Relaxed surfaces of La3MoO6 (R-3)

Miller indices refer to the conventional cell with roughly a = 10.1 Å, c = 11.4 Å. A slab's termination, or an adsorbate's site, needn't be the most stable one. Unless it was free, the lattice is the bulk crystal's, which may come from another functional.

A (21-34) slab (36 La, 12 Mo and 72 O atoms), relaxed in r2SCAN+U:
120
Lattice="6.9276 0 0 0.8689 22.2984 0 0 0 27.2269" pbc="T T F"
O 4.709 17.996 8.009
O 6.238 20.369 7.983
La 5.044 9.884 8.184
O 6.574 11.771 8.249
La 7.385 13.89 8.188
La 3.911 20.292 8.172
O 1.136 6.263 8.27
O 2.647 14.338 8.335
O 3.361 0.234 8.425
O 6.252 2.617 8.36
O 2.891 9.263 8.388
Mo 6.703 18.421 8.395
O 5.082 7.672 8.545
La 5.745 0.389 8.604
O 7.318 16.274 8.634
La 2.86 16.73 8.584
La 1.217 4.007 8.674
O 3.469 5.027 8.698
Mo 3.066 7.044 8.652
O 1.9 18.897 8.698
La 4.679 3.554 9.91
La 6.798 7.124 9.96
O 4.331 11.25 10.022
O 5.984 13.892 10.089
O 1.422 22.148 10.164
O 2.372 2.672 10.257
La 3.575 13.551 10.335
Mo 2.65 0.549 10.416
O 6.714 9.687 10.429
Mo 6.36 11.804 10.362
O 6.532 18.468 10.43
O 6.736 4.777 10.495
O 2.219 7.583 10.468
La 2.262 10.01 10.451
O 3.831 20.613 10.507
O 4.745 1.124 10.639
O 3.713 16.033 10.59
O 1.47 12.42 10.658
La 6.188 16.15 10.844
La 1.542 19.859 10.91
O 4.09 4.597 12.101
La 6.413 0.739 12.246
O 5.623 7.181 12.19
La 4.982 19.341 12.154
La 3.229 6.861 12.447
O 0.963 15.647 12.395
O 1.915 0.909 12.485
Mo 6.115 5.105 12.538
O 6.038 11.932 12.495
O 2.705 18.454 12.455
La 2.042 3.359 12.57
O 3.282 9.376 12.554
Mo 3.042 16.314 12.649
O 6.981 20.639 12.63
La 5.699 9.518 12.723
O 3.366 14.109 12.711
O 6.567 3.053 12.919
O 5.136 16.967 12.894
O 1.226 5.624 13.032
La 1.067 13.28 12.991
La 4.558 12.739 14.237
O 4.4 20.396 14.198
O 5.118 0.668 14.311
O 0.489 9.053 14.335
O 2.259 11.91 14.518
La 6.853 16.501 14.506
O 5.572 5.381 14.6
Mo 2.583 9.706 14.58
La 2.714 0.362 14.66
O 2.841 2.812 14.745
O 6.515 14.087 14.734
O 2.343 16.644 14.675
Mo 6.438 20.915 14.692
O 2.92 7.566 14.774
O 4.662 10.373 14.833
La 2.396 19.159 14.782
La 5.271 2.982 14.984
O 6.93 18.839 15.039
La 0.643 6.678 15.076
O 1.535 21.423 15.129
La 4.083 6.161 16.319
La 6.365 9.869 16.385
O 6.939 2.597 16.59
O 1.911 9.986 16.639
O 4.154 13.6 16.571
O 1.794 5.406 16.723
O 5.816 21.243 16.734
Mo 2.107 3.172 16.813
O 6.021 7.552 16.8
La 3.362 16.009 16.778
O 5.838 16.332 16.8
O 3.405 18.437 16.762
La 2.05 12.469 16.893
Mo 6.193 14.216 16.867
O 2.384 1.049 16.972
O 4.203 3.872 17.066
O 6.569 12.127 17.14
O 1.294 14.77 17.207
La 0.078 0.167 17.32
La 5.753 18.896 17.268
O 3.725 7.123 18.531
O 2.156 20.993 18.532
La 5.939 3.332 18.625
La 2.765 9.29 18.644
O 5.235 9.746 18.596
Mo 2.558 18.976 18.577
La 4.408 22.013 18.556
O 7.47 18.348 18.683
O 1.396 3.487 18.805
Mo 5.849 7.599 18.834
O 2.733 16.756 18.842
O 5.432 1.105 18.869
O 2.978 11.682 18.894
La 5.168 12.13 19.041
O 5.977 14.248 18.98
La 7.507 16.136 19.045
O 4.488 19.756 18.959
La 1.715 5.728 19.058
O 6.315 5.651 19.247
O 0.916 8.023 19.22

A (21-31) slab (48 La, 16 Mo and 96 O atoms), relaxed in r2SCAN+U:
160
Lattice="13.8552 0 0 -1.3033 15.0406 0 0 0 28.3245" pbc="T T F"
Mo -0.481 9.252 8.178
O 12.435 10.891 8.304
O 1.37 9.601 8.37
O 8.704 12.921 8.623
O 1.947 13.383 8.564
O 5.111 10.803 8.742
O 3.78 2.575 8.784
O 7.874 4.186 8.944
O 8.033 8.81 8.891
O 0.421 0.539 9.045
O 7.291 0.545 9.003
O 10.495 2.334 8.963
La 12.934 2.428 9.136
La 6.187 2.649 9.109
O 0.946 3.895 9.11
La 2.754 0.526 9.225
La 4.188 12.867 9.172
La 9.575 0.138 9.26
O 12.566 7.929 9.337
La 10.861 12.519 9.299
La 7.384 11.006 9.436
La 10.048 8.495 9.543
La 3.547 9.162 9.473
La 0.79 11.746 9.626
Mo 9.817 4.192 9.67
Mo 3.002 4.284 9.654
La 6.89 6.338 9.723
La 0.014 5.892 9.82
O 2.278 6.334 9.98
O 9.308 6.327 10.064
O 5.363 7.99 10.092
O 11.996 4.43 10.169
O 5.124 4.608 10.154
O 9.856 10.804 10.379
O 10.463 14.634 10.412
O 2.94 11.308 10.52
O 3.556 14.863 10.478
O -0.953 12.955 10.621
O 6.089 13.057 10.584
Mo 6.896 0.07 11.028
Mo 12.503 15.004 11.014
O 13.295 1.996 11.442
O 6.47 2.14 11.416
O 2.017 0.415 11.508
O 8.962 0.398 11.562
O 9.601 4.081 11.717
O 2.704 4.178 11.693
O 7.423 10.407 11.834
O 0.516 10.467 11.811
O 10.281 8.543 11.926
O 3.289 8.786 11.89
O 6.987 6.599 12.147
O 0.073 6.659 12.067
La 12.741 8.814 12.115
La 5.762 8.764 12.245
La 2.54 6.582 12.343
La 5.001 3.775 12.441
La 11.892 3.659 12.469
La 9.372 6.411 12.457
Mo 9.524 10.567 12.507
Mo 2.597 10.696 12.58
La 2.746 14.795 12.72
La 9.689 14.786 12.735
La 1.506 2.41 12.789
La 6.41 12.402 12.843
La 8.411 2.39 12.868
La -0.58 12.389 12.946
O 5.168 14.562 13.043
O 8.877 12.583 13.096
O 12.047 14.478 13.072
O 11.619 10.7 13.168
O 1.837 12.657 13.151
O 4.694 10.797 13.295
O 3.79 2.055 13.602
O 11.397 5.752 13.595
O 10.69 2.03 13.67
O 4.444 5.792 13.675
O 0.031 4.083 13.762
O 6.931 4.039 13.945
Mo -0.419 6.151 14.108
Mo 6.479 6.139 14.221
O 12.984 8.251 14.384
O 6.03 8.207 14.567
O 1.616 6.498 14.654
O 8.519 6.538 14.735
O 2.27 10.235 14.727
O 9.225 10.26 14.66
O 1.366 1.493 15.034
O 8.296 1.59 15.162
O 2.919 14.674 15.179
O 9.735 14.747 15.233
O -0.411 12.769 15.287
O 6.565 12.852 15.258
La 5.337 14.941 15.383
La 4.554 9.88 15.54
La 11.504 9.9 15.461
La 12.202 14.929 15.486
La 2.011 12.536 15.61
La 8.923 12.545 15.594
Mo 3.463 1.595 15.75
Mo 10.391 1.723 15.823
La 10.543 5.879 15.872
La 1.06 8.515 15.888
La 8.023 8.631 15.861
La 3.52 5.708 15.987
La 0.298 3.526 16.084
La 7.174 3.477 16.215
O 12.928 5.691 16.183
O 5.988 5.631 16.262
O 2.771 3.504 16.439
O 9.635 3.747 16.403
O 5.544 1.823 16.518
O 12.493 1.883 16.495
O 3.356 8.112 16.637
O 10.315 8.209 16.613
O 4.043 11.875 16.822
O 10.953 11.892 16.767
O -0.41 10.15 16.913
O 6.619 10.293 16.888
Mo -0.836 12.22 17.302
Mo 6.109 12.326 17.315
O 12.523 14.274 17.745
O 5.71 14.375 17.708
O 3.12 0.982 17.81
O 1.201 12.468 17.852
O 8.149 12.696 17.917
O 10.059 1.485 17.951
O 0.697 4.3 18.237
O 0.936 7.682 18.175
O 7.92 7.86 18.161
O 3.782 5.956 18.349
O 10.608 5.963 18.266
La 6.045 6.397 18.509
La 13.026 5.952 18.606
La 5.27 0.545 18.704
Mo 3.058 8.005 18.675
Mo 10.098 8.098 18.66
La 9.868 3.794 18.786
La 12.532 1.284 18.893
La 2.513 3.128 18.856
O 7.349 4.36 18.99
La 7.75 14.812 19.03
La 3.306 11.764 19.104
La 10.34 12.152 19.07
O 5.114 8.394 19.22
La -0.127 9.642 19.22
La 6.981 9.861 19.193
La 0.569 14.464 19.157
O 12.624 11.745 19.326
O 5.639 11.751 19.284
O 11.882 3.479 19.44
O 12.041 8.104 19.386
O 9.42 9.956 19.367
O 2.279 9.715 19.546
O 0.949 1.487 19.588
O 9.907 14.409 19.707
O 2.809 13.947 19.765
O 7.481 1.4 20.025
O 4.69 2.689 19.959
Mo 6.541 3.038 20.15

A (11-23) slab (48 La, 16 Mo and 96 O atoms), relaxed in r2SCAN+U with the first 62 atoms held:
160
Lattice="13.8552 0 0 0.4344 15.8685 0 0 0 27.3699" pbc="T T F"
O 6.014 3.907 11.504
O 12.942 3.907 11.504
La 1.085 5.283 11.821
La 8.012 5.283 11.821
O 6.02 15.062 11.851
O 12.948 15.062 11.851
O 3.288 1.375 11.984
O 10.216 1.375 11.984
O 4.452 12.489 12.102
O 11.38 12.489 12.102
La 3.624 14.791 12.146
La 10.552 14.791 12.146
La 5.741 1.594 12.197
La 12.669 1.594 12.197
Mo 6.493 13.058 12.472
Mo 13.421 13.058 12.472
La 6.811 8.652 12.747
La 13.738 8.652 12.747
La 2.434 11.325 12.797
La 9.362 11.325 12.797
O 1.607 13.626 12.841
O 8.534 13.626 12.841
O 2.336 8.872 12.959
O 9.263 8.872 12.959
La 4.54 4.964 13.123
La 11.467 4.964 13.123
O 6.966 11.053 13.093
O 13.894 11.053 13.093
O 6.538 6.34 13.439
O 13.465 6.34 13.439
O 2.259 4.142 13.538
O 9.186 4.142 13.538
O 0.511 1.315 13.831
O 7.439 1.315 13.831
Mo 2.595 2.01 13.975
Mo 9.523 2.01 13.975
O 4.679 2.705 14.118
O 11.606 2.705 14.118
O 3.366 15.747 14.411
O 10.293 15.747 14.411
O 6.014 13.549 14.51
O 12.942 13.549 14.51
La 1.085 14.925 14.826
La 8.012 14.925 14.826
O 5.586 8.835 14.856
O 12.513 8.835 14.856
O 3.288 11.017 14.99
O 10.216 11.017 14.99
O 4.018 6.262 15.108
O 10.945 6.262 15.108
La 3.19 8.564 15.152
La 10.118 8.564 15.152
La 5.741 11.237 15.202
La 12.669 11.237 15.202
Mo 6.059 6.831 15.477
Mo 12.986 6.831 15.477
La 6.376 2.426 15.752
La 13.304 2.426 15.752
La 2 5.098 15.803
La 8.927 5.098 15.803
O 1.172 7.4 15.847
O 8.1 7.4 15.847
O 1.311 13.691 8.146
O 8.239 13.691 8.146
O 3.655 12.334 8.525
O 10.582 12.334 8.525
O 6.498 10.04 8.686
O 13.426 10.04 8.686
Mo 3.265 14.247 8.685
Mo 10.193 14.247 8.685
La 1.37 11.494 8.849
La 8.298 11.494 8.849
O 5.82 5.481 8.921
O 12.747 5.481 8.921
O 4.654 15.598 8.956
O 11.581 15.598 8.956
La 3.491 5.318 9.106
La 10.418 5.318 9.106
O 3.754 7.628 9.078
O 10.681 7.628 9.078
La 6.097 7.815 9.206
La 13.024 7.815 9.206
O 4.305 3.122 9.262
O 11.233 3.122 9.262
Mo 6.32 3.543 9.525
Mo 13.247 3.543 9.525
La 6.905 14.989 9.556
La 13.833 14.989 9.556
La 2.523 1.724 9.819
La 9.45 1.724 9.819
O 1.522 4.016 9.807
O 8.449 4.016 9.807
O 6.922 1.538 10.066
O 13.849 1.538 10.066
La 4.926 11.129 10.076
La 11.854 11.129 10.076
O 2.332 15.258 10.198
O 9.259 15.258 10.198
O 6.875 12.577 10.431
O 13.803 12.577 10.431
O 2.641 10.347 10.573
O 9.569 10.347 10.573
O 0.92 7.497 10.851
O 7.847 7.497 10.851
Mo 3.014 8.231 10.973
Mo 9.942 8.231 10.973
O 5.098 8.863 11.163
O 12.026 8.863 11.163
O 3.364 6.05 11.413
O 10.291 6.05 11.413
O 1.882 2.601 15.951
O 8.809 2.601 15.951
La 4.549 14.583 16.077
La 11.476 14.583 16.077
O 6.499 4.824 16.21
O 13.427 4.824 16.21
O 6.043 0.17 16.42
O 12.971 0.17 16.42
O 2.263 13.884 16.622
O 9.19 13.884 16.622
O 0.528 11.036 16.836
O 7.456 11.036 16.836
Mo 2.606 11.7 16.954
Mo 9.533 11.7 16.954
O 4.699 12.403 17.14
O 11.626 12.403 17.14
O 2.963 9.623 17.346
O 9.89 9.623 17.346
O 5.523 7.248 17.644
O 12.45 7.248 17.644
O 3.099 4.519 17.819
O 10.026 4.519 17.819
La 2.811 2.119 17.974
La 9.738 2.119 17.974
O 5.293 2.563 17.97
O 12.22 2.563 17.97
La 0.693 8.728 17.951
La 7.621 8.728 17.951
La 5.218 4.944 18.113
La 12.145 4.944 18.113
O 4.215 15.829 18.18
O 11.143 15.829 18.18
Mo 5.907 0.452 18.436
Mo 12.835 0.452 18.436
O 0.98 0.938 18.73
O 7.907 0.938 18.73
La 6.49 12.103 18.724
La 13.418 12.104 18.724
O 1.932 12.257 18.912
O 8.86 12.257 18.912
La 2.242 14.517 18.898
La 9.17 14.517 18.898
La 4.094 8.677 19.03
La 11.022 8.677 19.03
O 6.836 14.46 19.112
O 13.763 14.46 19.112
O 6.017 9.935 19.311
O 12.945 9.935 19.311
O 2.099 7.867 19.417
O 9.027 7.867 19.417

A (0001) slab (36 La, 12 Mo and 72 O atoms), relaxed in r2SCAN+U:
120
Lattice="10.0996 0 0 0 17.4931 0 0 0 26.8613" pbc="T T F"
Mo 5.14 14.735 7.803
O 6.781 14.308 8.817
O 8.193 0.142 8.898
O 1.142 1.482 8.875
O 5.698 7.086 8.927
O 6.172 10.286 8.878
O 0.762 15.725 8.871
O 4.31 16.187 8.858
O 3.299 9.107 8.953
O 8.899 4.275 9.126
O 9.314 7.644 9.218
O 3.951 13.12 9.214
La 9.231 14.226 9.243
La 7.644 2.388 9.284
O 1.982 5.595 9.265
La 3.24 0.896 9.397
La 8.35 9.683 9.398
La 4.192 5.377 9.709
La 2.636 11.18 9.734
Mo 5.054 8.737 9.799
Mo 10.084 17.475 9.843
La 0.88 3.622 9.92
La 7.74 6.117 9.927
La 1.446 7.725 9.922
O 0.567 10.118 10.146
La 5.998 12.26 10.12
La 2.565 14.89 10.116
La 6.586 16.558 10.118
O 5.653 1.211 10.241
O 3.353 3.078 10.217
O 6.183 4.129 10.199
O 8.391 12.061 10.164
O 1.02 13.07 10.168
O 9.294 1.796 10.815
O 3.844 7.338 10.932
O 6.88 8.547 10.856
O 8.848 15.833 10.853
O 1.98 17.188 10.915
O 4.492 10.449 11.016
Mo 10.058 11.723 11.418
Mo 5.065 2.836 11.48
O 0.685 4.064 12.297
O 8.167 6.111 12.298
O 1.16 7.369 12.289
O 5.77 12.763 12.447
O 3.174 14.846 12.423
O 6.265 16.048 12.411
O 1.845 11.393 12.506
O 4.372 4.622 12.555
O 8.955 10.305 12.625
O 3.968 1.511 12.797
O 6.752 2.653 12.809
O 9.485 13.279 12.796
La 9.172 2.35 13.039
La 3.441 6.851 13.131
La 7.487 8.363 13.063
La 8.558 15.519 13.173
La 2.5 17.102 13.219
La 4.202 11.049 13.274
Mo 10.075 5.845 13.356
Mo 5.074 14.563 13.505
La 2.55 3.307 13.643
La 0.848 9.36 13.588
La 6.592 4.89 13.689
La 1.609 13.558 13.731
La 5.978 0.565 13.822
La 7.662 12.046 13.798
O 8.398 0.263 14.053
O 1.082 1.405 14.065
O 5.665 7.13 14.065
O 6.195 10.104 14.236
O 0.678 15.787 14.307
O 1.876 5.563 14.438
O 9.38 7.645 14.414
O 3.205 9.016 14.355
O 8.885 4.361 14.451
O 3.89 13.04 14.572
O 6.982 14.298 14.563
O 4.365 16.344 14.565
Mo 10.084 0.079 15.382
Mo 5.091 8.686 15.443
O 0.558 9.96 15.845
O 3.07 3.221 15.946
O 1.206 13.071 15.929
O 5.855 1.12 16.047
O 6.302 4.576 16.009
O 8.27 11.862 16.005
O 9.497 1.705 16.621
O 1.697 17.33 16.645
La 8.564 3.851 16.743
La 2.485 5.518 16.745
O 4.03 7.338 16.693
La 9.151 8.148 16.742
O 6.758 8.348 16.697
O 4.483 10.291 16.716
O 8.967 16.28 16.662
La 3.605 12.683 16.939
La 7.409 14.292 16.934
La 4.17 16.787 16.942
Mo 5.065 2.934 17.019
La 2.414 9.228 17.127
Mo 10.096 11.672 17.063
La 0.858 15.032 17.152
La 1.81 2.02 17.464
La 6.8 10.726 17.463
La 7.505 0.528 17.578
La 5.919 6.183 17.619
O 1.099 7.289 17.647
O 5.835 12.765 17.643
O 3.068 14.813 17.596
O 6.251 16.134 17.736
O 1.751 11.302 17.908
O 9.452 13.322 17.934
O 3.908 1.434 17.986
O 6.956 2.774 17.964
O 0.74 4.222 18.004
O 4.288 4.684 17.991
O 8.368 6.101 18.045
O 8.978 10.123 17.983
Mo 10.01 5.674 19.058

A (11-20) slab (24 La, 8 Mo and 48 O atoms, net moment 2 μB), relaxed in r2SCAN+U with the first 45 atoms held:
80
Lattice="6.9276 0 0 -0.8689 9.445 0 0 0 35.6628" pbc="T T F"
O 3.723 3.011 12.163
La 2.869 0.826 12.522
O 0.473 1.189 12.693
O 3.366 5.773 12.87
La 4.54 7.753 13.448
La 1.085 6.415 13.531
O 2.259 8.394 14.11
O 6.02 3.533 14.286
La 3.624 3.896 14.457
O 2.77 1.711 14.816
O 6.014 6.522 14.939
La 0.317 1.573 15.089
O 4.679 9.375 15.308
O 1.607 4.906 15.362
Mo 3.464 0 16.015
Mo -0.434 4.723 16.015
O 1.38 0.07 16.721
O 4.452 4.539 16.668
La 5.741 7.872 16.94
O 0.045 2.923 17.09
O 3.288 7.734 17.213
La 2.434 5.549 17.572
O 0.039 5.912 17.743
O 3.8 1.051 17.92
La 4.974 3.03 18.498
La 1.519 1.692 18.581
O 2.693 3.672 19.159
O 5.586 8.256 19.336
La 3.19 8.619 19.507
O 2.336 6.434 19.866
O 6.449 1.8 19.989
La -0.117 6.296 20.139
O 2.041 0.183 20.411
O 5.113 4.652 20.358
Mo 0 0 21.064
Mo 3.029 4.723 21.064
O 4.018 9.262 21.717
O 0.946 4.793 21.771
La 6.176 3.149 21.99
O -0.39 7.645 22.14
O 3.723 3.011 22.263
La 2.869 0.826 22.622
O 0.473 1.189 22.793
O 3.366 5.773 22.969
La 4.54 7.753 23.548
O 3.656 1.005 8.1
La 1.511 1.622 8.6
La 4.757 2.958 8.581
O 2.617 3.409 9.32
O 5.602 8.178 9.324
La 3.292 8.492 9.416
O 6.352 1.782 9.881
O 2.301 6.473 9.884
La -0.039 6.323 9.975
O 5.114 4.634 10.224
O 2.001 0.135 10.319
Mo 3 4.732 10.982
Mo 6.034 9.407 10.977
O 3.978 9.207 11.586
O 0.924 4.813 11.687
La 6.185 3.174 11.9
O -0.4 7.592 11.999
La 1.062 6.406 23.595
O 2.271 8.383 24.128
O 5.943 3.529 24.421
La 3.594 3.865 24.556
O 2.745 1.661 24.907
O 6.063 6.549 25.049
La 0.322 1.541 25.327
O 4.628 9.309 25.428
O 1.546 5.031 25.477
Mo 2.47 9.245 25.972
Mo 6.378 4.708 26.184
O 4.451 4.841 26.635
O 0.489 9.22 26.6
O 0.156 3.18 26.991
La 5.686 7.785 27.036
O 3.167 7.716 27.24
La 2.313 5.684 27.541
O 0.075 6.007 27.74
